Relaxed crystal structures

PaNi3 (P63/mmc), relaxed in r2SCAN:
{"group": "P6_3/mmc", "cell": {"a": 5.27, "c": 4.718}, "sites": [["Pa", "2c", "1/3", "2/3", 0.25], ["Ni", "6h", 0.8413, 0.6826, 0.25]]}

Ti3Sn (Cmcm), relaxed in r2SCAN:
{"group": "Cmcm", "cell": {"a": 6.152, "b": 9.91, "c": 4.728}, "sites": [["Ti", "4c", 0, 0.1392, 0.25], ["Ti", "8g", 0.2408, 0.4086, 0.25], ["Sn", "4c", 0, 0.6675, 0.25]]}

UNi3 (P63/mmc), relaxed in r2SCAN:
{"group": "P6_3/mmc", "cell": {"a": 5.347, "c": 4.498}, "sites": [["U", "2c", "1/3", "2/3", 0.25], ["Ni", "6h", 0.8451, 0.6902, 0.25]]}

Ti3Si (P63/mmc), relaxed in r2SCAN:
{"group": "P6_3/mmc", "cell": {"a": 5.629, "c": 4.502}, "sites": [["Si", "2c", "1/3", "2/3", 0.25], ["Ti", "6h", 0.828, 0.656, 0.25]]}

Ti3Sn (P63/mmc), no spin, relaxed in r2SCAN:
{"group": "P6_3/mmc", "cell": {"a": 5.888, "c": 4.749}, "sites": [["Sn", "2c", "1/3", "2/3", 0.25], ["Ti", "6h", 0.8352, 0.6704, 0.25]]}

TiNi3 (P63/mmc), relaxed in r2SCAN:
{"group": "P6_3/mmc", "cell": {"a": 5.054, "c": 4.121}, "sites": [["Ti", "2c", "1/3", "2/3", 0.25], ["Ni", "6h", 0.8383, 0.6766, 0.25]]}

Ti3Ga (P63/mmc), relaxed in r2SCAN:
{"group": "P6_3/mmc", "cell": {"a": 5.684, "c": 4.62}, "sites": [["Ga", "2c", "1/3", "2/3", 0.25], ["Ti", "6h", 0.8294, 0.6588, 0.25]]}

Ti3Ge (Cmcm), relaxed in r2SCAN:
{"group": "Cmcm", "cell": {"a": 5.982, "b": 9.438, "c": 4.543}, "sites": [["Ti", "4c", 0, 0.1421, 0.25], ["Ti", "8g", 0.2318, 0.4036, 0.25], ["Ge", "4c", 0, 0.6683, 0.25]]}
